Relaxed structures from a DFT study of a regular Si-O bond near the interface of SiO2 on the polar faces of 4H-SiC

They can include metastable forms and reference structures, such as a clean host or a free molecule. Learned potentials proposed many of the starting structures, and made any amorphous part.

A reaction's end (C91H10O63Si120), relaxed in r2SCAN:
284
Lattice="11.0972 0 0 -0.4268 11.089 0 -0.8096 0.6209 25.9901" pbc="T T T"
C 4.059 4.642 0.496
C 4.929 1.639 0.634
C 3.174 7.633 0.634
C 7.955 1.049 0.725
C 1.88 2.388 0.745
C 0.968 5.307 0.718
C 6.157 6.87 0.696
C 8.273 9.034 0.695
C 2.313 10.566 0.745
C 10.845 0.119 0.753
C 10.007 3.059 0.774
C 7.027 3.896 0.77
C 9.178 6.073 0.805
C 0.179 8.295 0.793
C 5.299 9.821 0.772
Si 3.62 2.903 1.219
Si 2.749 5.859 1.162
Si 6.59 2.181 1.339
Si 5.734 5.136 1.288
Si 7.85 7.328 1.346
Si 4.877 8.092 1.331
Si 1.891 8.825 1.335
Si 7.028 10.328 1.259
Si 4.028 11.048 1.35
Si 1.454 0.667 1.366
Si 0.599 3.585 1.372
Si 8.731 4.324 1.381
Si -0.231 6.591 1.425
Si 9.979 9.506 1.368
Si 9.626 1.372 1.483
C 3.608 2.903 3.149
C 2.739 5.847 3.116
C 1.457 0.673 3.246
C 6.583 2.156 3.226
C 5.718 5.117 3.187
C 7.866 7.324 3.227
C 4.869 8.078 3.211
C 1.893 8.811 3.223
C 9.989 9.526 3.249
C 7.023 10.317 3.18
C 4.023 11.041 3.229
C 9.59 1.393 3.318
C 0.606 3.613 3.251
C 8.724 4.361 3.254
C -0.233 6.576 3.278
Si 3.171 1.183 3.844
Si 5.296 3.391 3.832
Si 2.327 4.129 3.81
Si 7.426 5.599 3.847
Si 4.436 6.345 3.814
Si 1.484 7.077 3.841
Si 6.581 8.576 3.829
Si 6.158 0.433 3.85
Si 0.197 1.9 3.909
Si 8.286 2.638 3.881
Si 10.433 4.848 3.883
Si 9.571 7.809 3.88
Si 3.594 9.312 3.855
Si 0.606 10.032 3.87
Si 8.714 10.756 3.888
C 6.151 0.421 5.744
C 3.164 1.177 5.747
C 5.293 3.385 5.733
C 2.323 4.127 5.722
C 7.425 5.599 5.739
C 4.435 6.346 5.717
C 1.473 7.077 5.738
C 6.573 8.569 5.728
C 3.588 9.308 5.749
C 0.182 1.901 5.784
C 8.28 2.637 5.763
C 10.425 4.854 5.763
C 9.568 7.812 5.763
C 0.601 10.036 5.764
C 8.706 10.76 5.769
Si 1.461 0.673 6.396
Si 9.561 1.4 6.38
Si 6.566 2.142 6.368
Si 3.592 2.896 6.376
Si 0.619 3.631 6.376
Si 8.711 4.365 6.37
Si 5.71 5.115 6.352
Si 2.741 5.845 6.369
Si -0.237 6.583 6.368
Si 7.847 7.332 6.356
Si 4.865 8.07 6.36
Si 1.885 8.804 6.377
Si 9.991 9.537 6.393
Si 6.997 10.282 6.387
Si 4.016 11.031 6.378
C 5.703 5.117 8.235
C -0.24 6.586 8.247
C 7.84 7.338 8.232
C 1.452 0.675 8.288
C 9.555 1.397 8.254
C 6.557 2.133 8.25
C 3.587 2.89 8.276
C 0.617 3.629 8.257
C 8.71 4.363 8.25
C 2.731 5.841 8.263
C 4.859 8.066 8.255
C 1.876 8.805 8.265
C 9.985 9.542 8.279
C 6.991 10.286 8.278
C 4.007 11.027 8.273
Si 6.969 3.864 8.832
Si 9.133 6.121 8.836
Si 7.851 0.926 8.907
Si 4.857 1.657 8.93
Si 1.884 2.405 8.923
Si 10.013 3.108 8.86
Si 4.008 4.613 8.907
Si 1.025 5.347 8.905
Si 6.143 6.836 8.881
Si 3.15 7.567 8.892
Si 0.17 8.307 8.9
Si 8.27 9.049 8.902
Si 5.28 9.792 8.904
Si 2.304 10.527 8.91
Si -0.691 11.271 8.911
C 10.017 3.092 10.73
C 6.957 3.856 10.682
C 9.124 6.129 10.692
C 7.849 0.934 10.812
C 1.877 2.411 10.833
C 4.009 4.613 10.814
C 1.017 5.338 10.813
C 6.14 6.837 10.779
C 3.136 7.565 10.782
C 0.157 8.301 10.792
C 8.263 9.052 10.801
C 5.274 9.789 10.8
C 2.294 10.527 10.801
C -0.7 11.277 10.809
C 4.851 1.656 10.858
Si 8.7 4.359 11.118
Si 1.441 0.677 11.418
Si 6.576 2.174 11.44
Si 5.743 5.099 11.38
Si 2.728 5.844 11.439
Si -0.286 6.561 11.397
Si 7.846 7.317 11.424
Si 4.838 8.056 11.404
Si 1.86 8.801 11.416
Si 9.978 9.547 11.409
Si 6.984 10.295 11.417
Si 9.549 1.415 11.478
Si 3.572 2.905 11.496
Si 0.573 3.62 11.466
Si 3.993 11.002 11.469
C 8.702 4.345 12.844
C 1.444 0.677 13.279
C 5.784 5.088 13.257
C 2.745 5.851 13.343
C -0.312 6.524 13.288
C 4.811 8.037 13.279
C 1.835 8.798 13.3
C 9.981 9.555 13.283
C 6.971 10.307 13.284
C 6.587 2.193 13.366
C 0.53 3.618 13.43
C 7.855 7.31 13.378
C 3.99 10.983 13.394
C 9.535 1.415 13.503
C 3.553 2.922 13.464
Si 7.596 5.45 13.823
Si 6.137 0.45 13.944
Si 8.318 2.877 13.902
Si 10.164 4.794 13.862
Si 4.513 6.306 13.882
Si 1.393 7.065 13.898
Si 9.601 7.814 13.879
Si 6.492 8.582 13.893
Si 0.582 10.046 13.901
Si 3.137 1.146 13.965
Si 0.189 1.864 14.02
Si 5.319 3.423 13.951
Si 2.219 4.196 14.048
Si 3.524 9.211 14.007
Si 8.656 10.694 13.987
C 8.681 4.411 15.167
H 1.274 7.115 15.348
H 6.187 8.834 15.293
O 4.79 6.198 15.517
O 9.84 7.911 15.504
O 6.064 0.514 15.561
O 2.949 1.02 15.601
O 5.503 3.646 15.584
O 3.365 8.945 15.639
O 0.636 10.222 15.553
O 8.55 10.219 15.593
O 0.425 1.667 15.683
O 2.009 4.506 15.671
Si 1.527 0.547 16.243
H 8.667 4.439 16.255
Si 8.807 8.806 16.376
Si 5.195 4.952 16.488
O 7.489 7.837 16.498
H 7.61 6.943 16.843
Si 6.262 0.795 17.122
H 10.438 1.821 17.113
Si 2.43 5.172 17.098
O 2.515 6.788 17.113
Si 3.18 8.275 17.122
O 7.468 1.855 17.312
O 3.913 4.604 17.406
O 6.31 5.343 17.603
O 4.916 1.45 17.766
O 4.666 8.217 17.774
O 6.193 10.447 17.79
O 1.232 11.503 17.843
O 9.269 9.024 17.903
O 10.03 1.565 17.953
O 2.2 9.141 18.085
O 1.532 4.625 18.328
Si 8.626 2.193 18.392
O 8.752 3.817 18.537
Si 5.715 9.131 18.605
O 9.014 6.525 18.736
Si 8.59 8.074 19.046
Si 1.551 10.343 18.961
Si 4.596 2.253 19.144
O 6.979 8.256 19.106
Si 5.913 5.088 19.207
O 3.033 2.647 19.278
O 5.535 3.53 19.354
Si 8.734 5.117 19.508
Si 1.916 3.745 19.65
H 4.86 5.989 19.666
O 0.175 10.025 19.738
O 8.188 1.474 19.779
O 4.951 9.648 19.92
O 7.241 5.294 20.109
O 0.556 3.042 20.187
O 2.591 10.726 20.161
O 5.024 1.242 20.324
O 9.201 8.544 20.449
O 9.812 4.897 20.679
Si 4.142 10.819 20.654
O 2.46 4.699 20.873
Si -0.896 9.728 20.909
Si 8.71 1.186 21.28
Si -0.484 3.629 21.299
O 9.308 11.016 21.316
O 9.562 2.496 21.726
O 1.062 6.737 21.764
O 7.398 0.952 22.222
Si 1.674 5.286 22.172
O -0.128 9.108 22.194
O 4.586 10.676 22.205
O 0.445 4.243 22.498
Si 0.222 7.661 22.798
Si 5.66 11.546 23.068
O 9.975 6.827 23.207
O 2.558 5.541 23.5
O 5.232 1.587 23.814
O 8.832 4.475 24.086
O 1.161 7.872 24.102
O 4.108 3.709 24.217
O 9.754 2.043 24.31
O 5.095 5.998 24.312
O 3.945 8.194 24.272
O 6.68 8.261 24.273
O 2.371 10.108 24.32
O 8.719 10.378 24.328
O 6.177 10.677 24.315
O -0.001 11.268 24.323
O 2.636 1.579 24.35
Si 9.588 5.892 24.464
Si 3.691 5.188 24.605
Si 4.083 2.21 24.738
Si 5.329 7.523 24.82
Si 2.452 8.563 24.781
Si 7.324 9.679 24.834
Si 1.5 11.324 24.892
Si 9.631 11.639 24.881
Si 8.791 3.137 25.036
O 7.435 2.159 25.317
O -0.101 5.66 25.281
O 8.543 6.774 25.346
H 0.986 3.02 25.64
H 6.249 4.504 25.666
H -0.652 8.87 25.688
H 4.457 10.449 25.669

A reaction's end (C91H10O63Si120), relaxed in HSE06:
284
Lattice="11.0972 0 0 -0.4268 11.089 0 -0.8096 0.6209 25.9901" pbc="T T T"
C 4.06 4.631 0.51
C 3.167 7.622 0.634
C 7.964 1.044 0.738
C 4.934 1.631 0.655
C 0.97 5.297 0.731
C 6.155 6.86 0.71
C 8.272 9.029 0.708
C 10.852 0.109 0.778
C 1.887 2.378 0.769
C 10.015 3.048 0.8
C 7.033 3.887 0.785
C 9.184 6.064 0.813
C 0.182 8.286 0.812
C 5.306 9.815 0.788
C 2.318 10.557 0.769
Si 3.628 2.895 1.241
Si 2.752 5.849 1.178
Si 5.736 5.126 1.3
Si 4.876 8.084 1.338
Si 7.034 10.324 1.278
Si 1.46 0.658 1.39
Si 6.597 2.172 1.357
Si 0.608 3.576 1.394
Si 8.737 4.316 1.398
Si -0.226 6.581 1.443
Si 7.853 7.319 1.354
Si 1.895 8.815 1.351
Si 9.981 9.496 1.385
Si 4.035 11.04 1.368
Si 9.634 1.361 1.507
C 2.752 5.839 3.127
C 6.595 2.147 3.24
C 3.622 2.894 3.166
C 5.729 5.108 3.198
C 7.877 7.316 3.235
C 4.878 8.069 3.219
C 1.907 8.801 3.236
C 7.035 10.309 3.194
C 4.037 11.032 3.245
C 1.47 0.664 3.267
C 9.603 1.383 3.338
C 0.621 3.604 3.268
C 8.737 4.353 3.267
C -0.22 6.567 3.294
C 10 9.517 3.263
Si 5.311 3.383 3.844
Si 2.344 4.122 3.823
Si 4.449 6.338 3.824
Si 6.593 8.568 3.836
Si 6.172 0.425 3.863
Si 3.187 1.175 3.859
Si 0.212 1.891 3.924
Si 8.299 2.628 3.892
Si 10.447 4.839 3.893
Si 7.439 5.591 3.854
Si 1.499 7.068 3.852
Si 9.582 7.8 3.889
Si 3.608 9.303 3.867
Si 0.62 10.021 3.882
Si 8.727 10.746 3.901
C 5.316 3.376 5.742
C 2.347 4.121 5.731
C 7.444 5.592 5.743
C 4.456 6.34 5.725
C 1.498 7.068 5.744
C 6.592 8.562 5.733
C 6.172 0.412 5.753
C 3.187 1.168 5.759
C 0.204 1.891 5.795
C 8.299 2.626 5.769
C 10.446 4.844 5.768
C 9.587 7.802 5.768
C 3.61 9.3 5.758
C 0.624 10.024 5.774
C 8.725 10.749 5.778
Si 1.485 0.663 6.401
Si 9.581 1.39 6.382
Si 6.588 2.132 6.375
Si 3.616 2.888 6.384
Si 0.644 3.623 6.377
Si 8.731 4.356 6.367
Si 5.732 5.108 6.356
Si 2.767 5.839 6.379
Si -0.212 6.573 6.365
Si 7.866 7.324 6.358
Si 4.887 8.063 6.368
Si 1.911 8.793 6.387
Si 10.012 9.527 6.396
Si 7.016 10.273 6.394
Si 4.04 11.021 6.389
C 8.735 4.353 8.241
C 5.729 5.11 8.236
C -0.206 6.577 8.237
C 7.865 7.33 8.231
C 1.484 0.666 8.288
C 9.58 1.386 8.252
C 6.584 2.122 8.256
C 3.618 2.881 8.281
C 0.65 3.623 8.251
C 2.765 5.837 8.274
C 4.89 8.061 8.262
C 1.912 8.793 8.275
C 10.014 9.532 8.277
C 7.016 10.276 8.283
C 4.039 11.016 8.284
Si 10.045 3.101 8.841
Si 6.995 3.856 8.825
Si 9.167 6.111 8.813
Si 7.878 0.913 8.912
Si 4.885 1.646 8.937
Si 1.915 2.397 8.919
Si 4.039 4.604 8.912
Si 1.059 5.341 8.902
Si 6.167 6.828 8.884
Si 3.194 7.561 8.912
Si 0.201 8.296 8.891
Si 8.298 9.043 8.898
Si 5.312 9.78 8.923
Si 2.337 10.519 8.913
Si -0.659 11.263 8.901
C 10.058 3.088 10.699
C 6.988 3.848 10.671
C 9.169 6.115 10.656
C 7.882 0.917 10.819
C 1.914 2.405 10.822
C 4.045 4.603 10.817
C 1.059 5.335 10.806
C 6.171 6.828 10.78
C 3.198 7.562 10.815
C 0.196 8.289 10.774
C 8.297 9.043 10.791
C 5.312 9.778 10.829
C 2.333 10.519 10.801
C -0.663 11.271 10.789
C 4.883 1.643 10.864
Si 8.738 4.351 11.077
Si 1.477 0.671 11.401
Si 9.592 1.421 11.445
Si 6.611 2.167 11.431
Si 0.609 3.616 11.446
Si 5.777 5.09 11.381
Si 2.77 5.836 11.446
Si -0.251 6.553 11.377
Si 7.892 7.293 11.374
Si 1.896 8.792 11.406
Si 10.018 9.539 11.38
Si 7.022 10.276 11.444
Si 3.606 2.895 11.495
Si 4.904 8.053 11.468
Si 4.026 10.99 11.488
C 8.747 4.334 12.8
C 10.02 9.553 13.243
C 1.481 0.673 13.257
C 6.629 2.191 13.343
C 5.825 5.081 13.261
C 2.79 5.849 13.348
C -0.274 6.518 13.268
C 7.922 7.259 13.263
C 1.869 8.785 13.27
C 7.02 10.279 13.344
C 9.588 1.447 13.42
C 0.569 3.62 13.396
C 4.926 8.043 13.413
C 4.026 10.97 13.422
C 3.588 2.915 13.458
Si 10.201 4.787 13.826
Si 7.648 5.431 13.778
Si 9.622 7.803 13.82
Si 8.362 2.879 13.855
Si 5.357 3.414 13.948
Si 4.557 6.287 13.919
Si 1.423 7.058 13.882
Si 0.617 10.04 13.87
Si 8.739 10.768 13.919
Si 6.181 0.464 13.958
Si 3.164 1.14 13.962
Si 0.229 1.87 13.982
Si 2.249 4.189 14.032
Si 6.692 8.507 13.956
Si 3.535 9.187 14.044
C 8.728 4.402 15.116
H 1.244 7.09 15.327
O 9.645 7.936 15.452
O 0.642 10.22 15.513
O 8.762 10.495 15.547
O 6.111 0.692 15.566
O 2.951 1.009 15.592
O 0.431 1.665 15.644
O 5.52 3.632 15.578
O 1.988 4.472 15.649
O 4.779 6.151 15.552
O 7.12 8.456 15.572
O 3.1 8.832 15.615
H 5.085 9.913 15.605
H 5.299 9.229 15.768
Si 8.583 8.975 16.108
Si 1.517 0.539 16.209
H 8.71 4.443 16.201
Si 5.172 4.9 16.516
H 10.408 1.816 17.089
Si 2.383 5.102 17.095
O 2.419 6.714 17.138
Si 2.992 8.227 17.119
Si 6.228 0.875 17.152
O 7.466 1.87 17.376
O 3.866 4.541 17.398
O 6.25 5.263 17.659
O 4.485 8.281 17.737
O 8.828 8.953 17.677
O 4.889 1.566 17.755
O 6.036 10.495 17.819
O 1.215 11.481 17.809
O 10.039 1.602 17.954
O 2.006 9.064 18.092
O 1.479 4.553 18.317
Si 8.641 2.215 18.421
O 8.746 3.833 18.561
Si 5.553 9.142 18.582
O 8.94 6.53 18.753
Si 8.379 8.041 18.926
O 6.765 8.139 18.943
Si 1.449 10.322 18.945
Si 4.522 2.266 19.172
O 2.95 2.6 19.309
Si 5.85 5.08 19.258
O 5.416 3.548 19.494
Si 8.683 5.127 19.529
Si 1.848 3.714 19.664
H 4.818 6.018 19.691
O 0.042 10.058 19.68
O 8.207 1.491 19.801
O 4.869 9.597 19.956
O 7.193 5.276 20.141
O 2.504 10.662 20.148
O 0.483 3.04 20.214
O 4.944 1.186 20.285
O 8.98 8.677 20.269
O 9.758 4.909 20.707
Si 4.051 10.784 20.658
Si 10.064 9.726 20.837
O 2.412 4.674 20.871
Si 8.674 1.201 21.311
Si -0.539 3.642 21.329
O 9.259 11.025 21.363
O 9.513 2.511 21.776
O 1.053 6.716 21.767
O -0.267 9.015 22.073
O 7.337 0.958 22.211
Si 1.654 5.266 22.181
O 4.519 10.685 22.206
O 0.413 4.245 22.513
Si 0.186 7.645 22.768
Si 5.617 11.531 23.063
O 9.97 6.794 23.226
O 2.545 5.515 23.508
O 5.213 1.564 23.844
O 1.139 7.935 24.05
O 8.837 4.458 24.127
O 4.108 3.699 24.235
O 9.764 2.029 24.343
O 5.08 5.991 24.325
O 3.932 8.179 24.283
O 6.674 8.247 24.3
O 6.163 10.649 24.288
O 2.619 1.584 24.383
O 2.388 10.12 24.351
O 8.708 10.378 24.357
O -0.001 11.24 24.352
Si 9.593 5.875 24.492
Si 3.681 5.176 24.615
Si 4.073 2.204 24.762
Si 5.316 7.513 24.834
Si 2.439 8.564 24.776
Si 7.311 9.675 24.845
Si 1.499 11.32 24.919
Si 9.633 11.625 24.908
Si 8.8 3.119 25.068
O -0.095 5.669 25.309
O 7.449 2.141 25.353
O 8.553 6.758 25.372
H 0.996 3.006 25.666
H 6.255 4.496 25.682
H -0.646 8.862 25.709
H 4.466 10.447 25.686

A reaction's end (C91H10O63Si120), relaxed in HSE06:
284
Lattice="11.0972 0 0 -0.4268 11.089 0 -0.8096 0.6209 25.9901" pbc="T T T"
C 4.059 4.633 0.509
C 3.171 7.623 0.645
C 7.961 1.046 0.738
C 4.934 1.631 0.652
C 0.967 5.298 0.73
C 6.155 6.861 0.713
C 8.272 9.03 0.711
C 10.848 0.112 0.776
C 1.884 2.379 0.765
C 10.011 3.051 0.799
C 7.029 3.888 0.787
C 9.182 6.065 0.812
C 0.181 8.287 0.812
C 5.304 9.814 0.786
C 2.317 10.558 0.765
Si 3.625 2.895 1.236
Si 2.749 5.849 1.178
Si 5.734 5.127 1.301
Si 4.876 8.084 1.343
Si 7.031 10.325 1.276
Si 1.457 0.659 1.386
Si 6.594 2.174 1.359
Si 0.604 3.577 1.392
Si 8.733 4.318 1.398
Si -0.229 6.582 1.442
Si 7.852 7.32 1.357
Si 1.893 8.817 1.351
Si 9.979 9.498 1.384
Si 4.032 11.041 1.366
Si 9.63 1.363 1.505
C 2.743 5.838 3.126
C 6.587 2.148 3.241
C 3.613 2.894 3.161
C 5.72 5.108 3.198
C 7.869 7.316 3.237
C 4.871 8.069 3.221
C 1.897 8.802 3.236
C 7.027 10.31 3.193
C 4.028 11.033 3.242
C 1.461 0.664 3.263
C 9.594 1.384 3.337
C 0.611 3.604 3.267
C 8.728 4.354 3.267
C -0.229 6.567 3.293
C 9.992 9.518 3.262
Si 5.301 3.383 3.843
Si 2.333 4.12 3.821
Si 4.439 6.337 3.822
Si 6.584 8.568 3.836
Si 6.163 0.425 3.861
Si 3.176 1.175 3.855
Si 0.203 1.891 3.922
Si 8.29 2.63 3.892
Si 10.437 4.84 3.894
Si 7.429 5.591 3.856
Si 1.488 7.067 3.851
Si 9.574 7.8 3.89
Si 3.598 9.303 3.865
Si 0.609 10.023 3.88
Si 8.717 10.747 3.9
C 5.299 3.375 5.74
C 2.329 4.118 5.728
C 7.43 5.59 5.744
C 4.44 6.337 5.722
C 1.48 7.068 5.744
C 6.578 8.561 5.732
C 6.157 0.412 5.75
C 3.17 1.168 5.754
C 0.188 1.891 5.793
C 8.284 2.628 5.77
C 10.431 4.844 5.77
C 9.573 7.803 5.769
C 3.594 9.299 5.755
C 0.607 10.026 5.77
C 8.711 10.75 5.777
Si 1.468 0.663 6.4
Si 9.566 1.391 6.382
Si 6.571 2.133 6.372
Si 3.598 2.887 6.381
Si 0.626 3.621 6.378
Si 8.716 4.356 6.373
Si 5.715 5.106 6.354
Si 2.748 5.836 6.373
Si -0.23 6.573 6.369
Si 7.852 7.323 6.358
Si 4.871 8.061 6.363
Si 1.892 8.794 6.38
Si 9.996 9.527 6.396
Si 7.002 10.273 6.391
Si 4.022 11.022 6.383
C 5.71 5.107 8.234
C -0.232 6.576 8.245
C 7.846 7.329 8.23
C 1.46 0.665 8.288
C 9.561 1.386 8.252
C 6.563 2.122 8.251
C 3.595 2.88 8.277
C 0.625 3.619 8.255
C 8.716 4.353 8.251
C 2.739 5.831 8.263
C 4.867 8.057 8.255
C 1.884 8.794 8.265
C 9.992 9.532 8.279
C 6.997 10.276 8.279
C 4.014 11.018 8.275
Si 6.975 3.854 8.827
Si 9.141 6.112 8.828
Si 7.858 0.916 8.905
Si 4.864 1.647 8.93
Si 1.892 2.395 8.921
Si 10.021 3.097 8.854
Si 4.016 4.603 8.906
Si 1.034 5.336 8.901
Si 6.151 6.826 8.879
Si 3.159 7.557 8.89
Si 0.178 8.296 8.894
Si 8.277 9.04 8.898
Si 5.287 9.781 8.903
Si 2.312 10.517 8.907
Si -0.684 11.262 8.906
C 10.027 3.079 10.719
C 6.963 3.844 10.673
C 9.133 6.12 10.68
C 7.856 0.923 10.807
C 1.887 2.401 10.825
C 4.019 4.602 10.809
C 1.028 5.326 10.804
C 6.149 6.827 10.774
C 3.146 7.553 10.777
C 0.166 8.289 10.782
C 8.271 9.042 10.792
C 5.28 9.778 10.797
C 2.303 10.517 10.796
C -0.691 11.268 10.798
C 4.858 1.645 10.855
Si 8.708 4.348 11.095
Si 1.449 0.667 11.405
Si 6.585 2.163 11.434
Si 5.753 5.088 11.373
Si 2.738 5.832 11.43
Si -0.276 6.548 11.382
Si 7.858 7.306 11.413
Si 4.847 8.044 11.398
Si 1.868 8.789 11.404
Si 9.987 9.538 11.39
Si 6.992 10.284 11.408
Si 9.558 1.405 11.47
Si 3.58 2.895 11.49
Si 0.58 3.609 11.456
Si 4.001 10.991 11.464
C 8.71 4.333 12.819
C 5.8 5.078 13.248
C 1.452 0.667 13.263
C 2.757 5.839 13.331
C -0.299 6.508 13.268
C 4.824 8.024 13.276
C 1.843 8.785 13.283
C 9.992 9.547 13.256
C 6.977 10.293 13.275
C 6.597 2.181 13.356
C 0.535 3.606 13.412
C 7.871 7.296 13.357
C 3.999 10.972 13.389
C 9.542 1.404 13.482
C 3.561 2.913 13.454
Si 10.17 4.78 13.838
Si 7.615 5.438 13.811
Si 9.62 7.804 13.85
Si 6.147 0.441 13.94
Si 8.33 2.87 13.879
Si 5.33 3.413 13.935
Si 4.526 6.289 13.874
Si 1.403 7.051 13.879
Si 6.513 8.562 13.871
Si 0.59 10.036 13.879
Si 3.14 1.137 13.953
Si 0.195 1.852 14.002
Si 2.222 4.187 14.033
Si 3.529 9.199 13.991
Si 8.668 10.681 13.963
C 8.695 4.397 15.134
H 1.285 7.1 15.33
H 6.21 8.821 15.278
O 4.807 6.177 15.511
O 9.895 7.925 15.462
O 0.644 10.211 15.526
O 6.084 0.503 15.559
O 2.945 1.01 15.585
O 5.514 3.632 15.563
O 1.988 4.507 15.65
O 3.362 8.929 15.621
O 8.566 10.2 15.561
O 0.423 1.649 15.663
Si 1.524 0.531 16.22
H 8.68 4.443 16.218
Si 8.825 8.773 16.324
O 7.659 7.632 16.372
Si 5.192 4.921 16.48
H 6.775 7.734 16.719
Si 6.245 0.823 17.118
H 10.427 1.826 17.088
Si 2.422 5.157 17.078
O 2.53 6.772 17.095
Si 3.17 8.265 17.1
O 7.471 1.848 17.323
O 3.893 4.564 17.369
O 6.269 5.299 17.619
O 4.906 1.515 17.728
O 4.668 8.243 17.742
O 6.118 10.484 17.831
O 1.227 11.467 17.82
O 10.034 1.585 17.936
O 9.24 9.005 17.857
O 2.194 9.115 18.074
O 1.532 4.627 18.319
Si 8.632 2.198 18.394
O 8.741 3.816 18.544
Si 5.672 9.156 18.631
O 9.039 6.515 18.782
Si 1.532 10.314 18.945
Si 8.571 8.051 18.994
O 6.954 8.243 18.984
Si 4.567 2.257 19.132
Si 5.885 5.077 19.217
O 3.003 2.632 19.276
O 5.484 3.532 19.414
Si 8.716 5.11 19.52
Si 1.9 3.746 19.643
H 4.842 5.995 19.668
O 0.156 9.995 19.718
O 8.213 1.474 19.781
O 4.929 9.596 19.974
O 7.219 5.291 20.107
O 2.572 10.688 20.15
O 0.538 3.055 20.176
O 5.003 1.2 20.266
O 9.121 8.584 20.402
O 9.772 4.868 20.708
Si 4.113 10.802 20.657
O 2.454 4.69 20.867
Si -0.927 9.709 20.884
Si 8.716 1.177 21.283
Si -0.492 3.618 21.306
O 9.312 11.008 21.319
O 9.577 2.47 21.746
O 1.063 6.714 21.774
O 7.391 0.944 22.209
Si 1.678 5.265 22.175
O -0.167 9.06 22.157
O 4.562 10.706 22.206
O 0.451 4.224 22.494
Si 0.217 7.64 22.797
Si 5.659 11.549 23.066
O 9.982 6.802 23.23
O 2.561 5.514 23.503
O 5.245 1.586 23.833
O 8.835 4.463 24.121
O 1.163 7.879 24.091
O 4.115 3.7 24.238
O 9.753 2.033 24.338
O 5.088 5.994 24.329
O 3.942 8.187 24.291
O 6.677 8.254 24.301
O 2.369 10.103 24.343
O 6.181 10.665 24.299
O 0.002 11.265 24.349
O 2.647 1.568 24.371
O 8.72 10.374 24.357
Si 9.592 5.879 24.489
Si 3.69 5.177 24.617
Si 4.092 2.202 24.756
Si 5.324 7.516 24.839
Si 2.448 8.556 24.792
Si 7.32 9.677 24.848
Si 1.503 11.319 24.914
Si 9.634 11.632 24.906
Si 8.795 3.125 25.067
O -0.102 5.659 25.311
O 7.444 2.148 25.354
O 8.55 6.761 25.37
H 0.99 3.008 25.661
H 6.251 4.497 25.683
H -0.65 8.864 25.708
H 4.464 10.443 25.684
